Relaxed structures from a DFT study of the intrinsic stacking fault on (111) in a random zinc-blende Cd0.75Zn0.25Te alloy

They can include metastable forms and reference structures, such as a clean host or a free molecule. Learned potentials proposed many of the starting structures, and made any amorphous part.

The alloy (54 Cd, 72 Te and 18 Zn atoms), relaxed in r2SCAN:
144
Lattice="13.6691 -7.8918 0 0 15.7837 0 2.2782 1.3153 22.3421" pbc="T T T"
Cd 9.109 -2.678 0.412
Cd 6.801 1.349 0.439
Cd 4.533 5.332 0.427
Cd 9.064 5.329 0.385
Zn 6.806 9.246 0.407
Cd 11.368 9.233 0.439
Zn 13.707 -2.64 0.531
Cd 2.194 1.333 0.494
Cd 11.488 1.284 0.521
Cd 13.696 5.182 0.478
Cd 4.567 13.045 0.459
Zn 2.32 9.189 0.553
Te 6.739 9.319 3.098
Te 13.694 -2.794 3.197
Te 9.133 -2.622 3.236
Te 4.545 5.275 3.248
Te 9.115 5.32 3.212
Te 2.296 9.308 3.235
Te 2.12 1.345 3.324
Te 6.818 1.346 3.268
Te 13.667 5.125 3.304
Te 11.502 9.269 3.276
Te 4.536 13.034 3.291
Te 11.552 1.362 3.351
Cd 6.821 6.679 4.132
Zn 4.545 10.503 4.11
Cd 11.472 -1.352 4.188
Cd 6.818 -1.332 4.178
Cd 4.479 2.627 4.228
Zn 13.752 2.624 4.173
Cd 9.16 2.665 4.197
Cd 2.229 6.606 4.166
Cd 11.426 6.605 4.208
Cd 9.108 10.496 4.17
Cd 2.252 14.444 4.224
Zn 13.645 -5.264 4.26
Te 13.705 2.694 6.843
Te 4.598 10.495 6.799
Te 13.636 -5.273 6.984
Te 6.89 -1.352 7.002
Te 11.527 -1.426 7.025
Te 9.121 2.67 7.028
Te 2.141 6.482 7.009
Te 6.804 6.562 6.96
Te 11.392 6.748 7.038
Te 9.24 10.422 7.005
Te 2.272 14.627 7.048
Te 4.402 2.562 7.058
Cd 2.294 9.195 7.843
Zn 13.672 -2.738 7.887
Cd 6.797 1.312 7.927
Cd 11.458 1.287 7.856
Zn 2.177 1.368 7.895
Cd 13.66 5.323 7.933
Zn 11.432 9.246 7.945
Cd 4.536 13.134 7.877
Cd 9.179 -2.706 7.959
Cd 4.511 5.245 7.953
Cd 9.133 5.34 8.004
Cd 6.865 9.2 7.955
Te 13.705 -2.674 10.556
Te 2.258 1.358 10.565
Te 6.867 1.276 10.748
Te 11.399 1.289 10.688
Te 11.259 9.171 10.651
Te 2.311 9.256 10.678
Te 4.487 13.145 10.713
Te 9.094 -2.823 10.791
Te 4.75 5.338 10.783
Te 9.141 5.409 10.847
Te 13.506 5.372 10.769
Te 6.941 9.139 10.798
Cd 13.594 -5.31 11.596
Cd 11.405 -1.392 11.608
Cd 4.56 2.636 11.642
Cd 13.661 2.677 11.641
Cd 2.319 6.573 11.569
Zn 11.353 6.682 11.638
Zn 9.107 10.442 11.649
Cd 6.819 -1.388 11.703
Cd 9.139 2.685 11.652
Zn 6.919 6.619 11.675
Cd 4.633 10.509 11.704
Cd 2.205 14.534 11.686
Te 6.877 6.564 14.331
Te 11.5 6.706 14.316
Te 8.986 10.58 14.33
Te 13.625 -5.366 14.431
Te 11.396 -1.35 14.438
Te 2.299 6.55 14.398
Te 6.681 -1.386 14.537
Te 4.574 2.459 14.475
Te 9.14 2.584 14.47
Te 13.703 2.675 14.458
Te 4.671 10.618 14.525
Te 2.235 14.639 14.539
Cd 2.279 3.874 15.326
Cd 11.392 4.054 15.335
Cd 4.598 7.907 15.337
Zn 6.866 11.865 15.349
Cd 11.329 -4.007 15.391
Cd 9.054 -0.089 15.412
Zn 4.517 -0.046 15.384
Cd 13.69 0.008 15.382
Cd 6.83 3.926 15.368
Cd 9.148 7.933 15.36
Zn 13.636 7.933 15.354
Cd 2.319 11.933 15.392
Te 4.548 -0.01 18.039
Te 13.476 7.99 18.037
Te 6.982 11.87 18.027
Te 2.274 3.948 18.142
Te 11.278 -4.038 18.234
Te 9.121 -0.185 18.244
Te 13.68 0.017 18.201
Te 6.953 4.008 18.204
Te 11.25 4.017 18.166
Te 9.206 7.841 18.212
Te 4.613 7.92 18.165
Te 2.252 11.846 18.211
Cd 2.208 1.262 18.996
Cd 13.596 5.337 19.043
Cd 4.636 13.118 19.039
Zn 9.119 -2.719 19.075
Cd 13.615 -2.661 19.1
Cd 6.848 1.301 19.077
Cd 11.351 1.341 19.091
Cd 4.579 5.262 19.109
Zn 9.116 5.308 19.064
Zn 11.32 9.215 19.09
Cd 6.914 9.254 19.122
Cd 2.321 9.193 19.218
Te 9.065 5.294 21.719
Te 9.124 13.029 21.749
Te 11.267 9.32 21.779
Te 2.237 17.031 21.828
Te 13.815 -2.543 21.92
Te 6.775 1.271 21.91
Te 11.416 1.333 21.914
Te 13.639 5.248 21.862
Te 4.457 5.324 21.93
Te 4.562 12.967 21.881
Te 6.835 9.364 21.965
Te 2.455 9.118 22.061

The alloy (54 Cd, 72 Te and 18 Zn atoms), relaxed in r2SCAN:
144
Lattice="13.6691 -7.8918 0 0 15.7837 0 -2.2782 1.3153 22.3394" pbc="T T T"
Cd 9.107 -2.689 0.406
Cd 6.803 1.333 0.446
Cd 4.54 5.334 0.411
Cd 9.053 5.327 0.399
Zn 6.809 9.245 0.398
Cd 11.342 9.233 0.446
Cd 2.198 1.329 0.512
Cd 11.49 1.282 0.522
Zn 0.032 5.264 0.534
Zn 2.323 9.2 0.543
Cd 4.577 13.038 0.465
Cd 0.017 13.07 0.481
Te 6.755 9.319 3.089
Te 9.128 -2.648 3.231
Te 0.014 5.115 3.199
Te 4.57 5.28 3.232
Te 9.095 5.318 3.226
Te 2.312 9.321 3.224
Te 11.445 -6.519 3.282
Te 2.131 1.333 3.343
Te 6.826 1.314 3.277
Te -0.01 12.999 3.308
Te 4.566 13.013 3.296
Te 11.559 1.352 3.352
Cd 2.251 6.616 4.113
Zn 4.573 10.481 4.121
Cd 6.838 -1.357 4.223
Cd 11.442 -1.357 4.202
Zn -0.053 2.621 4.183
Cd 4.501 2.637 4.215
Cd 9.164 2.652 4.183
Cd 11.418 6.592 4.206
Cd 6.815 6.702 4.168
Zn 0.094 10.496 4.185
Cd 2.267 14.409 4.191
Cd 9.074 10.506 4.265
Te 4.709 10.416 6.823
Te -0.16 2.573 6.872
Te 2.237 6.555 6.947
Te 0.058 10.508 6.858
Te 2.344 -1.352 7.013
Te 11.268 -1.42 7.039
Te 4.554 2.67 7.04
Te 9.129 2.711 7.012
Te 11.385 6.742 7.035
Te 6.833 6.769 7.006
Te 6.97 -1.417 7.053
Te 9.073 10.503 7.122
Zn 11.336 -6.519 7.876
Zn 9.118 -2.721 7.925
Cd 2.198 1.335 7.879
Cd 6.863 1.281 7.92
Cd 11.424 1.292 7.874
Cd -0.033 5.202 7.942
Cd 2.366 9.21 7.905
Zn 6.833 9.246 7.949
Cd 4.628 13.031 7.922
Cd -0.018 13.158 7.892
Cd 4.579 5.352 7.979
Cd 9.096 5.377 7.97
Te 11.403 -6.521 10.551
Te 9.147 -2.657 10.589
Te 2.297 1.281 10.708
Te 6.827 1.288 10.741
Te 11.43 1.36 10.709
Te 6.684 9.178 10.65
Te -0.074 13.149 10.723
Te 0.199 5.326 10.77
Te 4.589 5.412 10.827
Te 8.95 5.399 10.797
Te 2.4 9.14 10.759
Te 4.532 12.946 10.761
Cd 6.826 -1.403 11.623
Cd 11.447 -1.325 11.585
Cd 4.553 2.694 11.648
Cd 9.107 2.689 11.638
Zn 2.368 6.622 11.649
Zn 6.784 6.693 11.649
Cd 9.047 10.468 11.565
Cd 0.018 2.638 11.667
Cd 11.328 6.665 11.696
Zn 4.54 10.444 11.659
Cd 0.097 10.505 11.692
Cd 2.266 14.404 11.681
Te 2.316 6.569 14.311
Te 6.936 6.71 14.323
Te 4.425 10.583 14.332
Te 6.831 -1.353 14.449
Te 11.414 -1.347 14.412
Te 9.069 10.411 14.411
Te 0.018 2.463 14.49
Te 4.569 2.591 14.467
Te 9.145 2.679 14.458
Te 11.349 6.752 14.546
Te 0.118 10.619 14.516
Te 2.126 14.405 14.521
Cd 11.382 -4.025 15.332
Cd 6.829 4.052 15.329
Cd 0.045 7.911 15.337
Zn 2.307 11.874 15.342
Cd 4.491 -0.081 15.413
Cd 9.13 0.01 15.374
Cd 2.27 3.942 15.376
Cd 11.435 4.041 15.386
Cd 4.581 7.933 15.358
Zn 9.078 7.935 15.356
Cd 6.778 11.768 15.385
Zn -0.036 15.738 15.388
Te 8.925 7.99 18.039
Te 2.426 11.874 18.019
Te -0.006 15.777 18.042
Te 11.388 -3.949 18.147
Te 4.566 -0.182 18.243
Te 9.127 0.015 18.195
Te 2.395 4.012 18.21
Te 6.696 4.014 18.162
Te 11.369 3.957 18.207
Te 4.648 7.836 18.209
Te 0.062 7.917 18.165
Te 6.726 11.741 18.228
Cd 9.039 5.335 19.042
Cd 11.322 9.152 19.015
Cd 0.083 13.121 19.038
Cd 9.061 -2.662 19.098
Cd 2.294 1.302 19.08
Cd 6.801 1.339 19.091
Cd 0.02 5.263 19.12
Zn 4.563 5.303 19.064
Zn 6.764 9.21 19.081
Cd 2.36 9.258 19.115
Zn 4.566 13.064 19.061
Cd 11.436 1.303 19.21
Te 4.51 5.28 21.719
Te 4.568 13.025 21.733
Te 11.34 9.144 21.848
Te 6.702 9.309 21.768
Te 9.259 -2.546 21.918
Te 2.216 1.265 21.913
Te 6.863 1.324 21.914
Te 9.072 5.247 21.863
Te -0.104 5.323 21.942
Te 0.005 12.978 21.878
Te 2.279 9.368 21.957
Te -2.098 9.125 22.053

The alloy (54 Cd, 72 Te and 18 Zn atoms), relaxed in r2SCAN:
144
Lattice="13.6691 -7.8918 0 0 15.7837 0 0 -2.6306 22.3443" pbc="T T T"
Cd 11.355 -6.573 0.449
Cd 9.105 -2.687 0.424
Cd 6.816 1.344 0.42
Cd 4.538 5.335 0.413
Cd 9.065 5.328 0.367
Zn 6.801 9.238 0.414
Cd 2.205 1.324 0.503
Cd 11.49 1.295 0.516
Zn 0.035 5.253 0.541
Cd 4.568 13.045 0.464
Cd 0.014 13.075 0.463
Zn 2.307 9.198 0.55
Te 6.737 9.302 3.106
Te 6.847 1.347 3.247
Te 0.023 5.107 3.208
Te 4.565 5.289 3.233
Te 9.125 5.329 3.192
Te 2.277 9.33 3.232
Te 11.479 -6.563 3.287
Te 4.545 -2.746 3.297
Te 9.122 -2.628 3.251
Te 2.14 1.329 3.335
Te 11.549 1.394 3.344
Te 13.646 5.135 3.288
Cd 2.249 6.622 4.137
Zn 4.542 10.498 4.094
Cd 9.101 -5.297 4.184
Zn 13.631 -5.286 4.194
Cd 2.242 -1.366 4.225
Cd 6.818 -1.313 4.201
Cd 11.459 -1.319 4.158
Cd 4.512 2.635 4.184
Cd 9.16 2.691 4.205
Cd 6.843 6.663 4.164
Zn 0.07 10.547 4.194
Cd 11.415 6.567 4.295
Te 4.618 10.463 6.78
Te 13.532 -5.352 6.885
Te 0.009 10.684 6.878
Te 9.23 -5.373 7.02
Te 6.833 -1.281 7.027
Te 11.406 -1.247 6.989
Te 4.524 2.607 7.006
Te 9.113 2.817 7.041
Te 6.979 6.501 6.998
Te 2.298 6.573 6.975
Te 2.134 -1.387 7.055
Te 11.366 6.552 7.143
Zn 11.409 -6.653 7.877
Cd 4.521 -2.697 7.858
Cd 9.142 -2.675 7.891
Cd 13.662 -2.689 7.889
Cd 2.203 1.304 7.944
Cd 11.414 1.434 7.927
Zn 13.605 5.268 7.889
Cd 6.86 9.157 7.942
Cd 2.271 9.27 7.851
Cd 6.866 1.385 8.016
Cd 4.618 5.263 7.958
Zn 9.133 5.299 7.995
Te 11.437 -6.596 10.552
Te 13.664 5.277 10.56
Te 4.592 -2.693 10.691
Te 9.109 -2.663 10.717
Te 8.972 5.227 10.686
Te 0.029 5.289 10.718
Te 2.217 9.228 10.689
Te 2.461 1.385 10.776
Te 11.243 1.445 10.764
Te 4.673 5.188 10.804
Te 6.8 9.021 10.774
Te 6.869 1.456 10.857
Cd 9.119 -5.348 11.611
Cd 2.297 -1.327 11.617
Cd 6.836 -1.271 11.646
Cd 11.378 -1.258 11.628
Cd 0.047 2.614 11.616
Cd 11.334 6.538 11.564
Zn 4.637 2.665 11.67
Zn 9.08 2.732 11.652
Cd 13.609 2.691 11.716
Zn 6.82 6.507 11.66
Cd 2.363 6.58 11.667
Cd 4.54 10.458 11.721
Te 4.594 2.615 14.328
Te 9.221 2.754 14.325
Te 6.71 6.643 14.338
Te 9.117 -5.303 14.44
Te 0.024 2.596 14.433
Te 11.352 6.471 14.411
Te 2.299 -1.492 14.457
Te 6.848 -1.367 14.466
Te 11.421 -1.271 14.451
Te 2.396 6.679 14.5
Te 4.403 10.454 14.547
Te 13.628 2.796 14.557
Cd 0.005 -0.089 15.333
Cd 9.106 0.097 15.329
Cd 2.326 3.975 15.336
Cd 6.78 -4.036 15.418
Cd 11.406 -3.936 15.381
Cd 4.543 -0.02 15.372
Cd 6.865 3.987 15.351
Zn 11.357 3.992 15.351
Cd 9.063 7.825 15.395
Zn 4.584 7.919 15.352
Cd 0.043 7.975 15.391
Zn 2.24 11.797 15.388
Te 11.2 4.052 18.034
Te 4.703 7.928 18.03
Te 2.271 11.834 18.042
Te 13.666 -7.888 18.148
Te 6.846 -4.13 18.249
Te 11.404 -3.933 18.202
Te 13.648 0.007 18.209
Te 4.67 0.066 18.205
Te 8.969 0.068 18.16
Te 6.925 3.898 18.206
Te 2.338 3.978 18.166
Te 9.004 7.803 18.237
Cd 11.317 1.393 19.02
Cd 13.599 5.211 19.004
Cd 2.359 9.178 19.04
Cd 11.34 -6.608 19.119
Cd 4.573 -2.642 19.078
Cd 9.079 -2.606 19.093
Cd 2.3 1.322 19.12
Zn 6.838 1.364 19.055
Cd 4.636 5.313 19.125
Zn 9.039 5.271 19.083
Zn 6.843 9.118 19.079
Cd 0.043 5.247 19.219
Te 6.787 1.345 21.709
Te 11.357 1.302 21.839
Te 13.629 5.197 21.834
Te 8.979 5.37 21.771
Te 6.844 9.077 21.755
Te 11.535 -6.504 21.942
Te 4.504 -2.678 21.91
Te 9.15 -2.626 21.914
Te 2.177 1.374 21.943
Te 2.281 9.028 21.882
Te 4.548 5.424 21.967
Te 0.173 5.171 22.062

The alloy (54 Cd, 72 Te and 18 Zn atoms), relaxed in r2SCAN:
144
Lattice="13.6691 -7.8918 0 0 15.7837 0 -2.2782 1.3153 22.34" pbc="T T T"
Cd 9.106 -2.689 0.43
Cd 6.805 1.339 0.419
Cd 4.549 5.339 0.421
Cd 9.064 5.324 0.402
Zn 6.806 9.248 0.405
Cd 11.356 9.224 0.447
Cd 2.198 1.331 0.513
Cd 11.484 1.269 0.514
Zn 0.038 5.254 0.54
Zn 2.313 9.196 0.521
Cd 4.559 13.047 0.457
Cd 0.013 13.066 0.495
Te 6.739 9.328 3.095
Te 6.823 1.33 3.247
Te 0.028 5.108 3.208
Te 4.581 5.289 3.241
Te 9.111 5.313 3.229
Te 2.284 9.321 3.196
Te 11.473 -6.529 3.285
Te 9.115 -2.637 3.258
Te 2.132 1.343 3.346
Te 11.542 1.335 3.345
Te -0.026 12.998 3.321
Te 4.517 13.038 3.289
Cd 2.257 6.627 4.107
Zn 4.53 10.498 4.076
Cd 11.456 -1.367 4.204
Cd 6.799 -1.337 4.184
Zn -0.04 2.62 4.218
Cd 4.504 2.637 4.207
Cd 9.157 2.646 4.182
Cd 11.417 6.595 4.244
Cd 6.836 6.703 4.163
Zn 0.068 10.486 4.17
Cd 9.093 10.49 4.222
Cd 2.23 14.432 4.227
Te 0.007 10.48 6.835
Te 4.563 10.499 6.752
Te -0.115 2.572 6.916
Te 2.337 6.584 6.936
Te 11.417 -1.523 7.037
Te 6.794 -1.345 7.004
Te 9.138 2.63 7.007
Te 4.561 2.676 7.025
Te 6.986 6.717 6.994
Te 2.101 14.549 7.049
Te 11.377 6.713 7.079
Te 9.206 10.44 7.065
Cd 2.294 11.822 7.832
Zn 11.4 -4.057 7.884
Cd 9.143 -0.059 7.905
Cd 4.489 0.004 7.94
Zn -0.08 0.065 7.881
Cd 2.185 3.936 7.901
Cd 6.869 4.048 7.94
Cd 11.451 3.998 7.896
Cd 0.018 7.849 7.911
Zn 9.157 7.921 7.941
Cd 6.829 11.756 7.9
Cd 4.611 7.932 7.977
Te 11.358 -3.999 10.56
Te -0.008 0.015 10.556
Te 8.995 7.811 10.607
Te 9.116 0.003 10.73
Te 11.48 3.952 10.733
Te 2.259 4.12 10.738
Te 0.166 7.845 10.748
Te 6.683 11.723 10.741
Te 2.441 11.757 10.676
Te 4.538 0.041 10.761
Te 6.826 4.146 10.775
Te 4.574 7.917 10.837
Cd 11.456 -1.35 11.579
Cd 0.005 2.64 11.628
Cd 9.11 2.694 11.63
Zn 2.359 6.623 11.639
Zn 6.816 6.667 11.638
Cd 9.067 10.459 11.598
Cd 2.24 14.425 11.639
Cd 6.817 -1.378 11.65
Cd 4.54 2.721 11.651
Cd 11.363 6.637 11.658
Cd 0.118 10.515 11.689
Zn 4.533 10.466 11.684
Te 2.34 6.565 14.308
Te 6.961 6.698 14.32
Te 11.441 -1.359 14.411
Te 9.083 10.415 14.444
Te 4.415 10.601 14.355
Te 6.827 -1.352 14.478
Te 0.032 2.462 14.461
Te 4.575 2.59 14.473
Te 9.142 2.666 14.456
Te 11.349 6.746 14.518
Te 0.119 10.621 14.517
Te 2.103 14.401 14.489
Cd 11.407 -4.03 15.348
Cd 6.837 4.046 15.342
Cd 0.068 7.909 15.333
Cd 4.605 7.936 15.348
Cd 4.468 -0.088 15.402
Cd 9.149 -0.006 15.369
Cd 2.275 3.94 15.376
Cd 11.429 4.039 15.376
Zn 9.092 7.931 15.362
Cd 6.782 11.767 15.402
Zn 2.294 11.885 15.357
Zn -0.045 15.741 15.369
Te 8.927 7.987 18.044
Te 2.42 11.885 18.029
Te -0.012 15.782 18.023
Te 11.393 -3.945 18.161
Te 4.554 -0.183 18.235
Te 9.128 0.01 18.191
Te 2.394 4.017 18.208
Te 6.695 4.012 18.17
Te 11.365 3.956 18.198
Te 4.654 7.841 18.202
Te 0.066 7.921 18.161
Te 6.724 11.744 18.245
Cd 9.041 5.332 19.046
Cd 11.324 9.151 19.015
Cd 0.071 13.13 19.032
Cd 9.061 -2.661 19.112
Cd 2.285 1.306 19.071
Cd 6.796 1.329 19.078
Cd 0.025 5.27 19.126
Zn 4.563 5.31 19.06
Zn 6.767 9.211 19.091
Cd 2.365 9.261 19.11
Zn 4.563 13.07 19.074
Cd 11.435 1.302 19.202
Te 4.516 5.29 21.713
Te 4.563 13.031 21.749
Te 11.349 9.135 21.848
Te 6.705 9.31 21.779
Te 9.258 -2.549 21.933
Te 2.212 1.271 21.903
Te 6.86 1.313 21.902
Te 9.077 5.238 21.865
Te -0.094 5.325 21.948
Te -0.005 12.978 21.87
Te -2.103 9.113 22.044
Te 2.28 9.37 21.952

The alloy (54 Cd, 72 Te and 18 Zn atoms), relaxed in r2SCAN:
144
Lattice="13.6691 -7.8918 0 0 15.7837 0 0 -2.6306 22.3449" pbc="T T T"
Cd 9.101 -2.69 0.435
Cd 6.804 1.342 0.394
Cd 4.547 5.343 0.417
Cd 9.068 5.33 0.379
Zn 6.803 9.249 0.414
Cd 11.355 -6.558 0.453
Cd 2.198 1.335 0.512
Cd 11.486 1.272 0.506
Zn 0.036 5.253 0.543
Zn 2.312 9.196 0.527
Cd 0.015 13.072 0.494
Cd 4.556 13.051 0.456
Te 6.738 9.318 3.107
Te 6.824 1.325 3.218
Te 0.019 5.105 3.212
Te 4.577 5.298 3.238
Te 9.128 5.313 3.206
Te 2.286 9.315 3.203
Te 11.48 -6.536 3.291
Te 4.523 -2.741 3.289
Te 9.109 -2.646 3.263
Te 2.137 1.347 3.345
Te 11.543 1.333 3.335
Te 13.653 5.112 3.322
Cd 9.151 2.646 4.145
Cd 2.244 6.619 4.123
Zn 4.53 10.504 4.081
Cd 9.097 -5.306 4.225
Zn 13.634 -5.273 4.226
Cd 11.444 -1.364 4.205
Cd 2.24 -1.345 4.234
Cd 6.802 -1.327 4.191
Cd 4.517 2.642 4.179
Cd 6.853 6.681 4.156
Zn 0.066 10.49 4.156
Cd 11.422 6.59 4.257
Te 13.663 2.597 6.818
Te 4.559 10.519 6.756
Te 13.56 -5.319 6.925
Te 11.385 -1.511 7.038
Te 6.797 -1.314 7.012
Te 9.117 2.63 6.966
Te 4.594 2.689 6.995
Te 2.303 6.565 6.953
Te 7.017 6.667 6.988
Te 9.215 -5.36 7.069
Te 2.12 -1.214 7.058
Te 11.38 6.703 7.093
Cd 2.269 11.835 7.824
Zn 13.593 -7.831 7.89
Cd 6.849 -4.008 7.864
Zn 11.401 -4.047 7.876
Cd 9.135 -0.022 7.946
Cd 13.653 -0.027 7.902
Cd 2.218 3.901 7.907
Cd 11.42 3.975 7.878
Cd 4.627 7.908 7.864
Cd 4.499 0.044 7.962
Cd 6.884 4.018 8.019
Zn 9.154 7.906 7.964
Te 11.399 -3.957 10.549
Te 13.626 -7.909 10.567
Te 8.979 7.795 10.635
Te 6.805 -3.92 10.699
Te 2.432 3.89 10.746
Te 11.28 3.861 10.715
Te 4.709 7.832 10.701
Te 0.062 7.906 10.734
Te 2.277 11.812 10.665
Te 4.552 0.175 10.789
Te 9.105 0.187 10.778
Te 6.857 3.97 10.871
Cd 9.113 -5.31 11.572
Cd 2.272 -1.301 11.616
Cd 11.38 -1.303 11.588
Cd 0.033 2.628 11.58
Zn 6.831 6.541 11.644
Cd 11.333 6.545 11.597
Cd 6.834 -1.257 11.65
Zn 4.63 2.687 11.663
Zn 9.092 2.706 11.679
Cd 13.636 2.668 11.739
Cd 2.376 6.567 11.665
Cd 4.551 10.478 11.706
Te 4.611 2.628 14.328
Te 6.708 6.669 14.329
Te 9.114 -5.294 14.412
Te 11.42 -1.299 14.422
Te 0.035 2.599 14.406
Te 9.23 2.738 14.354
Te 11.352 6.474 14.445
Te 2.299 -1.48 14.461
Te 6.85 -1.367 14.473
Te 2.401 6.679 14.502
Te 4.394 10.461 14.536
Te 13.625 2.789 14.58
Cd 0.008 -0.075 15.343
Cd 9.12 0.074 15.341
Cd 2.333 3.975 15.333
Cd 6.879 4.01 15.348
Cd 6.777 -4.04 15.408
Cd 11.411 -3.954 15.374
Cd 4.547 -0.009 15.371
Zn 11.359 3.991 15.374
Cd 9.061 7.843 15.397
Zn 4.583 7.931 15.356
Cd 0.032 7.955 15.38
Zn 2.235 11.805 15.389
Te 4.699 7.931 18.03
Te 2.268 11.836 18.042
Te 11.203 4.048 18.055
Te 6.842 -4.133 18.24
Te 11.404 -3.941 18.192
Te 0.002 0.004 18.159
Te 13.641 -0.002 18.201
Te 4.675 0.069 18.205
Te 8.978 0.061 18.17
Te 6.932 3.902 18.202
Te 2.342 3.973 18.162
Te 9 7.806 18.24
Cd 11.322 1.388 19.041
Cd 13.602 5.212 19.021
Cd 2.348 9.177 19.032
Cd 11.339 -6.61 19.119
Cd 4.572 -2.641 19.068
Cd 9.079 -2.617 19.087
Cd 2.306 1.322 19.127
Zn 6.844 1.367 19.05
Cd 4.64 5.312 19.117
Zn 9.042 5.273 19.093
Zn 6.839 9.121 19.08
Cd 0.044 5.239 19.209
Te 6.792 1.352 21.706
Te 8.981 5.375 21.781
Te 6.838 9.085 21.755
Te 11.533 -6.494 21.94
Te 4.487 -2.673 21.899
Te 9.141 -2.634 21.907
Te 11.361 1.295 21.861
Te 2.183 1.382 21.95
Te 13.626 5.195 21.853
Te 2.271 9.031 21.874
Te 4.557 5.427 21.958
Te 0.176 5.166 22.05

The alloy (54 Cd, 72 Te and 18 Zn atoms), relaxed in r2SCAN:
144
Lattice="13.6691 -7.8918 0 0 15.7837 0 2.2782 1.3153 22.3392" pbc="T T T"
Cd 9.102 -2.69 0.423
Cd 6.804 1.344 0.407
Cd 4.549 5.341 0.438
Cd 9.063 5.324 0.396
Zn 6.8 9.247 0.412
Cd 11.356 9.223 0.432
Zn 13.708 -2.641 0.546
Cd 2.194 1.33 0.513
Cd 11.486 1.266 0.523
Cd 13.682 5.173 0.492
Zn 2.312 9.194 0.535
Cd 4.553 13.05 0.456
Te 6.732 9.326 3.104
Te 13.699 -2.788 3.215
Te 9.112 -2.645 3.249
Te 6.831 1.336 3.233
Te 9.118 5.304 3.222
Te 2.286 9.319 3.213
Te 2.132 1.349 3.346
Te 13.644 5.109 3.319
Te 4.592 5.302 3.26
Te 11.481 9.25 3.268
Te 4.512 13.044 3.288
Te 11.549 1.326 3.353
Cd 2.255 6.623 4.129
Zn 4.528 10.509 4.093
Zn 13.624 -5.275 4.225
Cd 11.45 -1.381 4.205
Cd 6.8 -1.33 4.163
Cd 4.512 2.64 4.191
Cd 9.166 2.639 4.184
Zn 13.737 2.602 4.176
Cd 11.413 6.597 4.236
Cd 6.864 6.704 4.18
Cd 9.101 10.477 4.2
Cd 2.226 14.44 4.229
Te 13.667 2.607 6.841
Te 4.56 10.524 6.772
Te 13.531 -5.33 6.924
Te 11.389 -1.549 7.037
Te 6.788 -1.334 6.981
Te 9.148 2.617 7.008
Te 4.572 2.675 7.007
Te 2.317 6.572 6.959
Te 7.041 6.71 7.013
Te 9.213 10.415 7.041
Te 11.364 6.718 7.07
Te 2.089 14.566 7.051
Zn 11.371 -4.076 7.909
Cd 9.13 -0.071 7.917
Cd 4.486 0.008 7.93
Cd 13.644 -0.038 7.874
Cd 2.182 3.9 7.881
Cd 6.88 4.034 7.935
Cd 11.438 4.014 7.908
Cd 4.636 7.919 7.897
Zn 13.565 7.947 7.893
Cd 2.278 11.847 7.853
Cd 6.866 11.769 7.861
Zn 9.185 7.937 8.024
Te 11.253 -4.058 10.598
Te 13.542 7.835 10.577
Te 4.548 -0.007 10.749
Te 9.099 0.036 10.741
Te 13.664 0.019 10.701
Te 2.216 3.908 10.716
Te 11.399 4.136 10.748
Te 4.722 7.848 10.737
Te 9.136 7.911 10.726
Te 2.353 11.834 10.696
Te 6.972 11.76 10.698
Te 6.835 4.126 10.768
Cd 13.565 -5.326 11.634
Cd 11.378 -1.398 11.606
Cd 9.122 2.714 11.649
Cd 13.668 2.692 11.638
Cd 2.331 6.589 11.604
Zn 6.934 6.643 11.617
Zn 11.37 6.671 11.589
Zn 9.108 10.463 11.595
Cd 6.838 -1.373 11.698
Cd 4.574 2.663 11.676
Cd 4.649 10.511 11.696
Cd 2.197 14.5 11.682
Te 6.906 6.582 14.291
Te 11.511 6.699 14.283
Te 8.986 10.601 14.29
Te 11.39 -1.364 14.441
Te 2.331 6.556 14.433
Te 13.622 -5.372 14.467
Te 6.678 -1.383 14.532
Te 4.596 2.474 14.506
Te 9.137 2.587 14.471
Te 13.699 2.669 14.459
Te 4.675 10.627 14.521
Te 2.222 14.632 14.538
Cd 2.286 3.874 15.342
Cd 11.391 4.057 15.33
Cd 4.639 7.918 15.342
Cd 9.17 7.953 15.328
Zn 6.871 11.869 15.342
Cd 11.32 -4.015 15.406
Cd 9.053 -0.09 15.41
Zn 4.51 -0.045 15.375
Cd 13.692 -0.004 15.37
Cd 6.848 3.96 15.376
Zn 13.63 7.921 15.367
Cd 2.315 11.926 15.395
Te 4.545 -0.012 18.03
Te 13.477 7.982 18.048
Te 6.987 11.872 18.02
Te 11.277 -4.038 18.246
Te 9.119 -0.183 18.241
Te 13.681 0.01 18.191
Te 2.279 3.947 18.16
Te 6.956 4.02 18.209
Te 11.254 4.017 18.162
Te 9.213 7.846 18.186
Te 4.628 7.918 18.169
Te 2.255 11.841 18.212
Cd 2.21 1.257 19.007
Cd 13.598 5.329 19.05
Cd 4.639 13.118 19.03
Zn 9.117 -2.715 19.077
Cd 13.618 -2.661 19.11
Cd 6.844 1.306 19.062
Cd 11.356 1.338 19.081
Cd 4.582 5.265 19.129
Zn 9.123 5.317 19.054
Zn 11.319 9.211 19.089
Cd 6.927 9.257 19.118
Cd 2.324 9.184 19.207
Te 9.068 5.298 21.709
Te 11.255 9.311 21.778
Te 9.113 13.03 21.751
Te 2.236 17.024 21.84
Te 13.814 -2.547 21.931
Te 6.766 1.273 21.897
Te 11.418 1.316 21.903
Te 13.632 5.234 21.869
Te 4.55 12.972 21.871
Te 4.465 5.326 21.953
Te 6.834 9.368 21.958
Te 2.454 9.11 22.05
